Relaxed structures from a DFT study of the Σ41 (540)[001] symmetric tilt grain boundary in rock-salt TiN

They can include metastable forms and reference structures, such as a clean host or a free molecule. Learned potentials proposed many of the starting structures, and made any amorphous part.

One form of the boundary (72 N and 72 Ti atoms), relaxed in r2SCAN:
144
Lattice="4.2322 0 0 2.1161 13.5496 0 0 0 24.3781" pbc="T T T"
N 0 0 0.655
Ti 2.116 0 0.654
Ti 2.116 2.939 0.655
N 4.232 2.926 0.655
Ti 2.116 5.778 0.655
N 4.232 5.8 0.655
N 2.116 7.75 0.655
Ti 4.232 7.771 0.654
N 2.116 10.624 0.655
Ti 4.232 10.611 0.655
Ti 4.232 1.447 2.178
N 2.116 1.466 2.178
N 2.116 4.429 2.178
Ti 4.232 4.418 2.178
Ti 2.116 9.131 2.178
N 4.232 9.12 2.178
Ti 2.116 12.103 2.178
N 4.232 12.084 2.178
N 0 0 3.702
Ti 2.116 0 3.702
Ti 2.116 2.939 3.702
N 4.232 2.926 3.702
Ti 2.116 5.778 3.702
N 4.232 5.8 3.702
N 2.116 7.75 3.702
Ti 4.232 7.771 3.702
N 2.116 10.624 3.702
Ti 4.232 10.611 3.702
Ti 4.232 1.447 5.225
N 2.116 1.466 5.225
N 2.116 4.429 5.225
Ti 4.232 4.418 5.225
Ti 2.116 9.131 5.225
N 4.232 9.12 5.226
Ti 2.116 12.103 5.225
N 4.232 12.084 5.225
N 0 0 6.749
Ti 2.116 0 6.749
Ti 2.116 2.939 6.749
N 4.232 2.926 6.749
Ti 2.116 5.778 6.749
N 4.232 5.799 6.749
N 2.116 7.75 6.749
Ti 4.232 7.771 6.749
N 2.116 10.624 6.749
Ti 4.232 10.61 6.749
Ti 4.232 1.447 8.273
N 2.116 1.466 8.273
N 2.116 4.429 8.273
Ti 4.232 4.418 8.273
Ti 2.116 9.131 8.273
N 4.232 9.12 8.273
Ti 2.116 12.103 8.273
N 4.232 12.084 8.273
N 0 0 9.796
Ti 2.116 0 9.796
Ti 2.116 2.939 9.796
N 4.232 2.926 9.796
Ti 2.116 5.778 9.796
N 4.232 5.799 9.796
N 2.116 7.75 9.796
Ti 4.232 7.771 9.796
N 2.116 10.624 9.796
Ti 4.232 10.61 9.796
Ti 4.232 1.447 11.32
N 2.116 1.466 11.32
N 2.116 4.429 11.32
Ti 4.232 4.418 11.32
Ti 2.116 9.131 11.32
N 4.232 9.12 11.32
Ti 2.116 12.103 11.32
N 4.232 12.084 11.32
N 0 0 12.844
Ti 2.116 0 12.843
Ti 2.116 2.939 12.844
N 4.232 2.926 12.844
Ti 2.116 5.778 12.843
N 4.232 5.799 12.844
N 2.116 7.75 12.844
Ti 4.232 7.771 12.844
N 2.116 10.624 12.844
Ti 4.232 10.61 12.844
Ti 4.232 1.447 14.367
N 2.116 1.466 14.367
N 2.116 4.429 14.367
Ti 4.232 4.418 14.367
Ti 2.116 9.132 14.367
N 4.232 9.12 14.367
Ti 2.116 12.103 14.367
N 4.232 12.084 14.367
N 0 0 15.891
Ti 2.116 0 15.891
Ti 2.116 2.939 15.891
N 4.232 2.926 15.891
Ti 2.116 5.778 15.891
N 4.232 5.799 15.891
N 2.116 7.75 15.891
Ti 4.232 7.771 15.891
N 2.116 10.624 15.891
Ti 4.232 10.61 15.891
Ti 4.232 1.447 17.414
N 2.116 1.466 17.414
N 2.116 4.429 17.415
Ti 4.232 4.418 17.415
Ti 2.116 9.131 17.414
N 4.232 9.12 17.415
Ti 2.116 12.103 17.414
N 4.232 12.084 17.414
N 0 0 18.938
Ti 2.116 0 18.938
Ti 2.116 2.939 18.938
N 4.232 2.926 18.938
Ti 2.116 5.778 18.938
N 4.232 5.8 18.938
N 2.116 7.75 18.938
Ti 4.232 7.771 18.938
N 2.116 10.624 18.938
Ti 4.232 10.611 18.938
Ti 4.232 1.447 20.462
N 2.116 1.466 20.462
N 2.116 4.429 20.462
Ti 4.232 4.418 20.462
Ti 2.116 9.132 20.462
N 4.232 9.12 20.462
Ti 2.116 12.103 20.462
N 4.232 12.084 20.462
N 0 0 21.985
Ti 2.116 0 21.985
Ti 2.116 2.939 21.986
N 4.232 2.926 21.985
Ti 2.116 5.779 21.986
N 4.232 5.8 21.985
N 2.116 7.75 21.985
Ti 4.232 7.771 21.985
N 2.116 10.624 21.985
Ti 4.232 10.611 21.985
Ti 4.232 1.447 23.509
N 2.116 1.466 23.509
N 2.116 4.429 23.509
Ti 4.232 4.418 23.509
Ti 2.116 9.131 23.509
N 4.232 9.12 23.509
Ti 2.116 12.103 23.509
N 4.232 12.084 23.509

One form of the boundary (74 N and 74 Ti atoms), relaxed in r2SCAN:
148
Lattice="4.2322 0 0 2.1161 13.5496 0 0 0 25.0184" pbc="T T T"
Ti 4.232 7.646 0.09
N 2.116 7.668 0.078
Ti 4.232 10.64 0.435
N 2.116 10.651 0.428
Ti 2.116 0.012 0.638
N 4.232 0.014 0.639
Ti 2.116 2.935 0.865
N 4.232 2.91 0.894
Ti 2.116 5.919 1.217
N 4.232 5.917 1.252
N 4.232 9.03 1.742
Ti 2.116 8.973 1.773
Ti 2.116 11.955 2.083
N 4.232 11.952 2.086
N 2.116 1.288 2.291
Ti 4.232 1.302 2.273
N 2.116 4.234 2.492
Ti 4.232 4.27 2.518
Ti 4.232 7.29 2.837
N 2.116 7.288 2.866
N 2.116 10.316 3.508
Ti 4.232 10.293 3.496
N 2.116 13.26 3.731
Ti 4.232 13.23 3.766
Ti 2.116 2.638 3.881
N 4.232 2.617 3.891
Ti 2.116 5.63 4.039
N 4.232 5.589 4.081
N 4.232 8.768 4.808
Ti 2.116 8.873 5.074
Ti 2.116 11.731 5.235
N 4.232 11.66 5.242
Ti 4.232 1.036 5.359
N 2.116 1.055 5.359
N 2.116 4.01 5.422
Ti 4.232 4.007 5.43
Ti 4.232 6.952 5.549
N 2.116 6.966 5.579
Ti 4.232 10.168 6.659
N 2.116 10.064 6.751
Ti 2.116 2.484 6.899
N 4.232 2.477 6.904
Ti 2.116 5.444 6.912
N 4.232 5.408 6.901
N 2.116 13.069 6.894
Ti 4.232 13.087 6.926
N 2.116 6.906 8.224
Ti 4.232 6.915 8.276
Ti 2.116 11.509 8.347
N 2.116 1.026 8.432
Ti 4.232 0.992 8.441
N 2.116 3.982 8.382
Ti 4.232 3.985 8.373
N 4.232 11.557 8.473
N 4.232 8.628 9.191
Ti 2.116 8.516 9.302
N 4.232 5.562 9.744
Ti 2.116 5.556 9.766
Ti 2.116 2.58 9.899
N 4.232 2.591 9.911
N 2.116 13.198 10.01
Ti 4.232 13.227 10.043
N 2.116 10.319 10.335
Ti 4.232 10.276 10.295
N 2.116 7.279 10.945
Ti 4.232 7.263 10.993
N 2.116 4.194 11.319
Ti 4.232 4.23 11.32
N 2.116 1.267 11.509
Ti 4.232 1.284 11.531
Ti 2.116 11.929 11.677
N 4.232 11.928 11.711
Ti 2.116 8.992 12.117
N 4.232 9.013 12.083
Ti 2.116 5.903 12.599
N 4.232 5.881 12.587
Ti 2.116 2.91 12.944
N 4.232 2.899 12.937
N 2.116 13.535 13.148
Ti 4.232 13.538 13.147
N 2.116 10.64 13.403
Ti 4.232 10.615 13.374
Ti 4.232 7.631 13.727
N 2.116 7.633 13.761
N 2.116 4.52 14.251
Ti 4.232 4.576 14.282
N 2.116 1.598 14.595
Ti 4.232 1.595 14.593
Ti 2.116 12.248 14.782
N 4.232 12.261 14.8
Ti 2.116 9.28 15.027
N 4.232 9.316 15.001
Ti 2.116 6.26 15.346
N 4.232 6.262 15.375
N 4.232 3.234 16.017
Ti 2.116 3.257 16.005
N 4.232 0.29 16.241
Ti 2.116 0.32 16.275
N 2.116 10.932 16.4
Ti 4.232 10.912 16.39
Ti 4.232 7.92 16.548
N 2.116 7.961 16.591
N 2.116 4.781 17.317
Ti 4.232 4.677 17.583
Ti 4.232 1.819 17.744
N 2.116 1.889 17.751
Ti 2.116 9.543 17.939
N 4.232 9.54 17.931
Ti 2.116 12.513 17.869
N 4.232 12.494 17.868
Ti 2.116 6.597 18.058
N 4.232 6.584 18.088
Ti 2.116 3.382 19.168
N 4.232 3.485 19.26
Ti 2.116 0.462 19.435
N 4.232 0.48 19.403
N 2.116 8.142 19.411
Ti 4.232 8.105 19.421
N 2.116 11.072 19.413
Ti 4.232 11.066 19.408
N 4.232 6.643 20.733
Ti 2.116 6.634 20.785
Ti 4.232 2.041 20.856
Ti 2.116 9.564 20.883
N 4.232 9.567 20.891
N 4.232 12.523 20.941
Ti 2.116 12.558 20.95
N 2.116 1.993 20.982
N 2.116 4.922 21.7
Ti 4.232 5.033 21.811
N 2.116 7.987 22.253
Ti 4.232 7.994 22.276
N 2.116 10.958 22.42
Ti 4.232 10.97 22.408
N 4.232 0.351 22.519
Ti 2.116 0.323 22.552
N 4.232 3.231 22.844
Ti 2.116 3.274 22.804
Ti 2.116 6.286 23.502
N 4.232 6.27 23.455
Ti 2.116 9.319 23.829
N 4.232 9.355 23.828
Ti 2.116 12.266 24.04
N 4.232 12.283 24.019
N 2.116 1.622 24.22
Ti 4.232 1.621 24.186
N 2.116 4.537 24.592
Ti 4.232 4.558 24.626

One form of the boundary (70 N and 70 Ti atoms), relaxed in r2SCAN:
140
Lattice="4.2322 0 0 2.1161 13.5496 0 0 0 24.4747" pbc="T T T"
N 1.058 2.521 0.428
Ti 3.174 2.517 0.471
N 1.058 5.444 0.628
Ti 3.174 5.505 0.593
N 5.29 8.409 0.748
Ti 3.174 8.428 0.757
Ti 3.174 11.35 0.986
N 5.29 11.359 1.053
Ti 1.058 0.834 1.652
N 3.174 0.86 1.66
N 3.174 3.854 2.042
Ti 1.058 3.809 2.056
Ti 1.058 6.775 2.214
N 3.174 6.775 2.214
N 3.174 9.695 2.387
Ti 5.29 9.741 2.373
N 3.174 12.689 2.769
Ti 5.29 12.716 2.777
N 1.058 2.19 3.375
Ti 3.174 2.2 3.443
N 1.058 5.14 3.681
Ti 3.174 5.121 3.672
Ti 3.174 8.044 3.836
N 5.29 8.106 3.801
Ti 3.174 11.032 3.957
N 5.29 11.029 4.001
Ti 1.058 0.521 4.618
N 3.174 0.525 4.571
N 3.174 3.47 5.134
Ti 1.058 3.518 5.21
Ti 1.058 6.536 5.237
N 3.174 6.5 5.268
N 3.174 9.454 5.394
Ti 5.29 9.466 5.364
N 3.174 12.328 5.539
Ti 5.29 12.318 5.526
N 1.058 1.733 6.379
Ti 3.174 1.663 6.372
Ti 3.174 5.016 6.598
N 1.058 4.933 6.693
Ti 3.174 7.899 6.854
N 5.29 7.873 6.85
Ti 3.174 10.917 6.912
N 5.29 10.878 6.94
Ti 1.058 0.95 8.333
N 3.174 1.086 8.333
Ti 1.058 6.164 8.333
N 3.174 6.288 8.333
N 3.174 9.375 8.333
Ti 5.29 9.372 8.333
N 3.174 12.51 8.333
Ti 5.29 12.523 8.333
N 5.29 10.878 9.726
Ti 3.174 7.899 9.812
N 5.29 7.873 9.816
Ti 3.174 10.917 9.754
N 1.058 4.933 9.974
Ti 3.174 5.016 10.068
N 1.058 1.733 10.287
Ti 3.174 1.663 10.294
N 3.174 12.328 11.127
Ti 5.29 12.318 11.141
N 3.174 9.454 11.272
Ti 5.29 9.466 11.302
Ti 1.058 6.536 11.43
N 3.174 6.5 11.399
Ti 1.058 3.518 11.456
N 3.174 3.47 11.533
Ti 1.058 0.521 12.048
N 3.174 0.525 12.095
Ti 3.174 11.032 12.709
N 5.29 11.029 12.666
Ti 3.174 8.044 12.83
N 5.29 8.106 12.865
N 1.058 5.14 12.986
Ti 3.174 5.121 12.994
Ti 3.174 2.2 13.223
N 1.058 2.19 13.291
N 3.174 12.689 13.897
Ti 5.29 12.716 13.889
N 3.174 9.695 14.28
Ti 5.29 9.741 14.293
Ti 1.058 6.775 14.452
N 3.174 6.775 14.452
Ti 1.058 3.809 14.611
N 3.174 3.854 14.624
Ti 1.058 0.834 15.015
N 3.174 0.86 15.006
N 5.29 11.359 15.613
Ti 3.174 11.35 15.681
Ti 3.174 8.428 15.91
N 5.29 8.409 15.918
N 1.058 5.444 16.039
Ti 3.174 5.505 16.073
N 1.058 2.521 16.238
Ti 3.174 2.517 16.195
N 3.174 13.024 16.809
Ti 5.29 13.029 16.856
Ti 5.29 10.031 17.447
N 3.174 10.08 17.371
N 3.174 7.049 17.505
Ti 5.29 7.014 17.474
Ti 1.058 4.084 17.601
N 3.174 4.096 17.632
Ti 1.058 1.232 17.763
N 3.174 1.222 17.776
N 5.29 11.816 18.617
Ti 3.174 11.886 18.61
Ti 3.174 8.533 18.836
N 5.29 8.617 18.93
Ti 3.174 2.632 19.149
N 1.058 5.676 19.088
Ti 3.174 5.65 19.092
N 1.058 2.672 19.177
Ti 1.058 1.027 20.571
N 3.174 1.04 20.571
Ti 1.058 4.178 20.571
N 3.174 4.175 20.571
N 3.174 7.262 20.571
Ti 5.29 7.385 20.571
N 3.174 12.463 20.571
Ti 5.29 12.6 20.571
Ti 3.174 2.632 21.992
N 1.058 2.672 21.964
Ti 3.174 5.65 22.049
N 1.058 5.676 22.053
N 5.29 8.617 22.211
Ti 3.174 8.533 22.305
N 5.29 11.816 22.524
Ti 3.174 11.886 22.531
Ti 1.058 1.232 23.378
N 3.174 1.222 23.365
Ti 1.058 4.084 23.54
N 3.174 4.096 23.509
N 3.174 7.049 23.636
Ti 5.29 7.014 23.667
Ti 5.29 10.031 23.694
N 3.174 10.08 23.77
N 3.174 13.024 24.332
Ti 5.29 13.029 24.285

One form of the boundary (70 N and 70 Ti atoms), relaxed in r2SCAN:
140
Lattice="4.2322 0 0 2.1161 13.5496 0 0 0 24.6556" pbc="T T T"
N 1.058 0.696 0.172
Ti 3.174 0.721 0.18
N 1.058 3.662 0.631
Ti 3.174 3.639 0.654
N 1.058 6.615 0.843
Ti 3.174 6.565 0.897
N 5.29 9.534 1.021
Ti 3.174 9.56 1.028
Ti 3.174 12.548 1.273
N 5.29 12.546 1.358
N 3.174 2.052 1.976
Ti 1.058 2.094 2.127
N 3.174 4.984 2.304
Ti 1.058 5.054 2.295
Ti 5.29 7.941 2.426
N 3.174 7.921 2.459
N 3.174 10.882 2.618
Ti 5.29 10.851 2.605
Ti 3.174 0.222 2.938
N 1.058 0.318 3.026
Ti 3.174 3.494 3.639
N 1.058 3.385 3.724
N 1.058 6.319 3.963
Ti 3.174 6.32 3.973
Ti 3.174 9.284 4.02
N 5.29 9.285 4.012
Ti 3.174 12.211 4.078
N 5.29 12.255 4.157
Ti 1.058 4.546 5.491
N 3.174 4.704 5.491
Ti 5.29 7.742 5.491
N 3.174 7.764 5.491
N 3.174 10.709 5.491
Ti 5.29 10.776 5.491
N 5.29 12.255 6.825
Ti 3.174 12.211 6.903
N 1.058 6.319 7.018
Ti 3.174 6.32 7.009
Ti 3.174 9.284 6.961
N 5.29 9.285 6.97
N 1.058 3.385 7.258
Ti 3.174 3.494 7.342
Ti 3.174 0.222 8.043
N 1.058 0.318 7.955
N 3.174 10.882 8.363
Ti 5.29 10.851 8.377
N 3.174 7.921 8.523
Ti 5.29 7.941 8.556
N 3.174 4.984 8.677
Ti 1.058 5.054 8.687
Ti 1.058 2.094 8.855
N 3.174 2.052 9.006
N 5.29 12.546 9.623
Ti 3.174 12.548 9.708
N 5.29 9.534 9.961
Ti 3.174 9.56 9.954
N 1.058 6.615 10.139
Ti 3.174 6.565 10.085
Ti 3.174 3.639 10.328
N 1.058 3.662 10.351
N 1.058 0.696 10.809
Ti 3.174 0.721 10.801
N 3.174 11.165 11.284
Ti 5.29 11.23 11.283
N 3.174 8.228 11.543
Ti 5.29 8.23 11.559
Ti 1.058 5.32 11.75
N 3.174 5.322 11.766
Ti 1.058 2.32 12.026
N 3.174 2.385 12.025
Ti 3.174 12.829 12.508
N 5.29 12.853 12.5
Ti 3.174 9.911 12.981
N 5.29 9.887 12.959
N 5.29 6.935 13.171
Ti 3.174 6.984 13.225
N 1.058 4.015 13.348
Ti 3.174 3.99 13.356
Ti 3.174 1.002 13.601
N 1.058 1.004 13.686
N 3.174 11.497 14.304
Ti 5.29 11.456 14.454
Ti 5.29 8.496 14.622
N 3.174 8.565 14.632
Ti 1.058 5.609 14.754
N 3.174 5.629 14.787
Ti 1.058 2.698 14.933
N 3.174 2.668 14.946
Ti 3.174 13.328 15.266
N 5.29 13.231 15.354
Ti 3.174 10.056 15.967
N 5.29 10.165 16.052
N 1.058 4.265 16.339
Ti 3.174 4.265 16.348
Ti 3.174 7.23 16.301
N 5.29 7.23 16.291
Ti 3.174 1.338 16.406
N 1.058 1.295 16.485
Ti 1.058 2.773 17.819
N 3.174 2.841 17.819
Ti 1.058 5.807 17.819
N 3.174 5.786 17.819
N 3.174 8.846 17.819
Ti 5.29 9.004 17.819
N 1.058 1.295 19.152
Ti 3.174 1.338 19.231
N 1.058 4.265 19.298
Ti 3.174 4.265 19.289
Ti 3.174 7.23 19.336
N 5.29 7.23 19.346
N 5.29 10.165 19.585
Ti 3.174 10.056 19.67
N 5.29 13.231 20.283
Ti 3.174 13.328 20.371
Ti 1.058 2.698 20.704
N 3.174 2.668 20.691
Ti 1.058 5.609 20.883
N 3.174 5.629 20.85
Ti 5.29 8.496 21.015
N 3.174 8.565 21.005
Ti 5.29 11.456 21.183
N 3.174 11.497 21.333
N 1.058 1.004 21.951
Ti 3.174 1.002 22.036
N 1.058 4.015 22.289
Ti 3.174 3.99 22.281
Ti 3.174 6.984 22.412
N 5.29 6.935 22.466
Ti 3.174 9.911 22.656
N 5.29 9.887 22.678
Ti 3.174 12.829 23.129
N 5.29 12.853 23.137
Ti 1.058 2.32 23.611
N 3.174 2.385 23.612
Ti 1.058 5.32 23.887
N 3.174 5.322 23.871
N 3.174 8.228 24.094
Ti 5.29 8.23 24.078
N 3.174 11.165 24.353
Ti 5.29 11.23 24.354

The cleaved cell (74 N and 74 Ti atoms), relaxed in r2SCAN:
148
Lattice="4.2322 0 0 2.1161 13.5496 0 0 0 38.0184" pbc="T T F"
N 2.116 13.176 5.879
Ti 4.232 13.171 6.047
N 2.116 9.988 6.13
Ti 4.232 10.007 6.3
N 2.116 6.81 6.536
Ti 4.232 6.856 6.705
N 2.116 1.131 7.208
Ti 2.116 11.64 7.283
Ti 4.232 1.031 7.368
N 4.232 11.645 7.397
Ti 2.116 8.606 7.584
N 4.232 8.623 7.717
N 4.232 5.623 8.151
Ti 2.116 5.735 8.245
N 4.232 2.661 8.552
Ti 2.116 2.554 8.656
Ti 4.232 13.211 8.826
N 2.116 13.277 8.834
N 2.116 10.303 9.076
Ti 4.232 10.289 9.064
N 2.116 7.293 9.443
Ti 4.232 7.349 9.422
Ti 4.232 4.308 9.71
N 2.116 4.286 9.829
N 2.116 1.344 10.206
Ti 4.232 1.368 10.289
N 4.232 11.931 10.454
Ti 2.116 11.989 10.464
Ti 2.116 8.941 10.713
N 4.232 9.009 10.715
Ti 2.116 5.906 11.142
N 4.232 5.949 11.1
N 4.232 2.995 11.541
Ti 2.116 3.013 11.56
Ti 2.116 0.046 11.848
N 4.232 0.028 11.861
N 2.116 10.634 12.053
Ti 4.232 10.633 12.08
N 2.116 7.641 12.338
Ti 4.232 7.662 12.317
Ti 4.232 4.614 12.846
N 2.116 4.586 12.866
N 2.116 1.664 13.239
Ti 4.232 1.622 13.257
Ti 2.116 12.272 13.474
N 4.232 12.289 13.46
N 4.232 9.311 13.637
Ti 2.116 9.29 13.663
Ti 2.116 6.327 13.9
N 4.232 6.304 13.954
Ti 2.116 3.297 14.636
N 4.232 3.274 14.645
Ti 2.116 0.329 14.934
N 4.232 0.319 14.901
Ti 4.232 10.904 15.026
N 2.116 10.946 15.057
Ti 4.232 7.945 15.176
N 2.116 7.961 15.216
N 2.116 4.784 15.968
Ti 4.232 4.674 16.23
Ti 4.232 1.836 16.402
N 2.116 1.91 16.39
Ti 2.116 12.546 16.533
N 4.232 12.505 16.523
Ti 2.116 9.548 16.578
N 4.232 9.542 16.581
Ti 2.116 6.603 16.682
N 4.232 6.593 16.699
Ti 2.116 3.405 17.819
N 4.232 3.495 17.909
N 2.116 8.134 18.043
N 2.116 11.078 18.047
Ti 4.232 11.07 18.048
Ti 2.116 0.491 18.095
N 4.232 0.493 18.054
Ti 4.232 8.092 18.057
Ti 2.116 6.622 19.415
N 4.232 6.629 19.367
Ti 4.232 2.042 19.475
Ti 2.116 9.561 19.513
N 4.232 9.561 19.522
N 2.116 2.011 19.637
Ti 2.116 12.544 19.586
N 4.232 12.532 19.583
N 2.116 4.921 20.358
Ti 4.232 5.047 20.496
N 2.116 7.968 20.888
Ti 4.232 7.991 20.921
Ti 4.232 10.969 21.039
N 2.116 10.955 21.061
Ti 2.116 0.33 21.208
N 4.232 0.363 21.176
N 4.232 3.249 21.513
Ti 2.116 3.256 21.46
N 4.232 6.271 22.101
Ti 2.116 6.252 22.151
Ti 2.116 9.303 22.454
N 4.232 9.339 22.456
Ti 2.116 12.275 22.659
N 4.232 12.281 22.658
Ti 4.232 1.669 22.845
N 2.116 1.645 22.877
N 2.116 4.586 23.304
Ti 4.232 4.605 23.33
N 2.116 7.644 23.744
Ti 4.232 7.595 23.72
N 2.116 10.64 24.04
Ti 4.232 10.608 24.053
N 4.232 0.028 24.269
Ti 2.116 0.05 24.267
Ti 2.116 2.97 24.536
N 4.232 2.942 24.603
N 4.232 5.915 24.978
Ti 2.116 5.955 25.012
Ti 2.116 8.993 25.415
N 4.232 8.974 25.361
Ti 2.116 11.941 25.654
N 4.232 11.942 25.687
N 2.116 1.329 25.949
Ti 4.232 1.277 25.924
N 2.116 4.284 26.228
Ti 4.232 4.28 26.278
N 2.116 7.269 26.642
Ti 4.232 7.282 26.574
N 2.116 10.274 27.063
Ti 4.232 10.202 27.156
N 2.116 13.241 27.354
Ti 4.232 13.255 27.445
Ti 2.116 2.691 27.537
N 4.232 2.644 27.578
Ti 2.116 5.578 27.91
N 4.232 5.629 27.907
Ti 2.116 8.429 28.248
N 4.232 8.535 28.326
Ti 2.116 11.616 28.469
N 4.232 11.606 28.629
Ti 4.232 1.184 28.896
N 2.116 1.061 28.951
N 2.116 3.978 29.225
Ti 4.232 3.994 29.231
Ti 4.232 6.841 29.489
N 2.116 6.976 29.634
Ti 2.116 2.427 30.468
N 4.232 2.296 30.612
Ti 2.116 5.266 30.773
N 4.232 5.355 30.935
Ti 4.232 3.702 31.953
N 2.116 3.692 32.14

The cleaved cell (74 N and 74 Ti atoms), relaxed in r2SCAN:
148
Lattice="4.2322 0 0 2.1161 13.5496 0 0 0 38.0184" pbc="T T F"
N 4.232 5.187 5.713
Ti 2.116 5.21 5.899
N 2.116 6.885 6.873
Ti 4.232 6.793 7.041
N 2.116 3.826 7.264
Ti 4.232 3.956 7.402
N 4.232 11.665 7.908
Ti 2.116 11.663 8.087
N 4.232 8.503 8.169
Ti 2.116 8.37 8.257
N 4.232 5.54 8.622
Ti 2.116 5.557 8.613
N 4.232 2.614 8.934
Ti 2.116 2.73 8.991
N 2.116 13.19 9.211
Ti 4.232 10.119 9.318
Ti 4.232 13.11 9.333
N 2.116 10.234 9.444
N 2.116 7.233 9.898
Ti 4.232 7.187 9.927
N 2.116 4.22 10.279
Ti 4.232 4.26 10.317
Ti 4.232 1.266 10.468
N 2.116 1.298 10.562
Ti 2.116 11.89 10.92
N 4.232 11.884 10.852
N 4.232 8.925 11.114
Ti 2.116 8.97 11.112
Ti 2.116 5.878 11.562
N 4.232 5.886 11.592
N 4.232 2.909 11.924
Ti 2.116 2.886 11.964
Ti 2.116 0.015 12.247
N 2.116 13.54 12.221
N 2.116 10.569 12.509
Ti 4.232 10.573 12.457
N 2.116 7.575 12.778
Ti 4.232 7.583 12.771
N 2.116 4.529 13.242
Ti 4.232 4.59 13.282
N 2.116 1.602 13.641
Ti 4.232 1.601 13.605
Ti 2.116 12.21 13.869
N 4.232 12.235 13.864
Ti 2.116 9.218 14.076
N 4.232 9.271 14.062
Ti 2.116 6.221 14.423
N 4.232 6.23 14.432
N 4.232 3.229 15.016
Ti 2.116 3.258 14.988
Ti 2.116 0.305 15.315
N 4.232 0.269 15.263
N 2.116 10.907 15.465
Ti 4.232 10.875 15.456
Ti 4.232 7.879 15.603
N 2.116 7.926 15.656
N 2.116 4.783 16.316
Ti 4.232 4.681 16.575
Ti 4.232 1.817 16.734
N 2.116 1.879 16.755
N 4.232 12.478 16.9
Ti 2.116 9.518 16.993
N 4.232 9.52 16.999
Ti 2.116 12.523 16.95
Ti 2.116 6.585 17.136
N 4.232 6.563 17.169
Ti 2.116 3.345 18.149
N 4.232 3.472 18.221
Ti 2.116 0.443 18.447
N 4.232 0.489 18.438
N 2.116 8.135 18.487
Ti 4.232 8.091 18.495
N 2.116 11.074 18.473
Ti 4.232 11.074 18.465
Ti 4.232 2.04 19.787
N 4.232 6.641 19.825
Ti 2.116 6.645 19.885
Ti 2.116 9.578 19.941
N 2.116 2.046 19.985
N 4.232 9.587 19.953
Ti 2.116 12.572 20.031
N 4.232 12.556 19.991
N 2.116 4.992 20.886
Ti 4.232 5.104 21.005
N 2.116 8.011 21.336
Ti 4.232 8.029 21.349
N 2.116 10.991 21.468
Ti 4.232 11.011 21.462
Ti 2.116 0.433 21.553
N 4.232 0.421 21.568
N 4.232 3.315 21.997
Ti 2.116 3.397 22.06
N 4.232 6.331 22.594
Ti 2.116 6.354 22.646
Ti 2.116 9.38 22.88
N 4.232 9.379 22.899
N 4.232 12.347 23.049
Ti 2.116 12.301 23.091
Ti 4.232 1.679 23.241
N 2.116 1.699 23.308
Ti 4.232 4.64 23.821
N 2.116 4.655 23.787
N 2.116 7.704 24.215
Ti 4.232 7.659 24.218
N 2.116 10.687 24.477
Ti 4.232 10.684 24.48
Ti 2.116 0.101 24.659
N 4.232 0.095 24.704
Ti 2.116 3.017 25.008
N 4.232 3.016 25.056
Ti 2.116 5.986 25.476
N 4.232 6.017 25.479
Ti 2.116 9.029 25.814
N 4.232 9.023 25.809
Ti 2.116 12.003 26.068
N 4.232 11.996 26.097
Ti 4.232 1.401 26.341
N 2.116 1.364 26.358
N 2.116 4.342 26.743
Ti 4.232 4.409 26.781
N 2.116 7.344 27.123
Ti 4.232 7.378 27.15
N 2.116 10.348 27.456
Ti 4.232 10.311 27.457
N 2.116 13.293 27.714
Ti 4.232 13.263 27.742
Ti 2.116 2.684 27.97
N 4.232 2.72 28.009
Ti 2.116 5.634 28.546
N 4.232 5.683 28.451
N 4.232 8.678 28.822
Ti 2.116 8.666 28.907
N 4.232 11.656 29.118
Ti 2.116 11.714 29.208
Ti 4.232 1.087 29.305
N 2.116 1.085 29.354
Ti 4.232 3.891 29.625
N 2.116 3.998 29.701
Ti 4.232 7 29.903
N 2.116 6.989 30.055
Ti 4.232 10.068 30.242
N 2.116 10.045 30.388
Ti 4.232 13.138 30.68
N 2.116 13.047 30.763
Ti 2.116 2.379 30.896
N 4.232 2.457 31.055
Ti 4.232 0.857 32.118
N 2.116 0.83 32.305
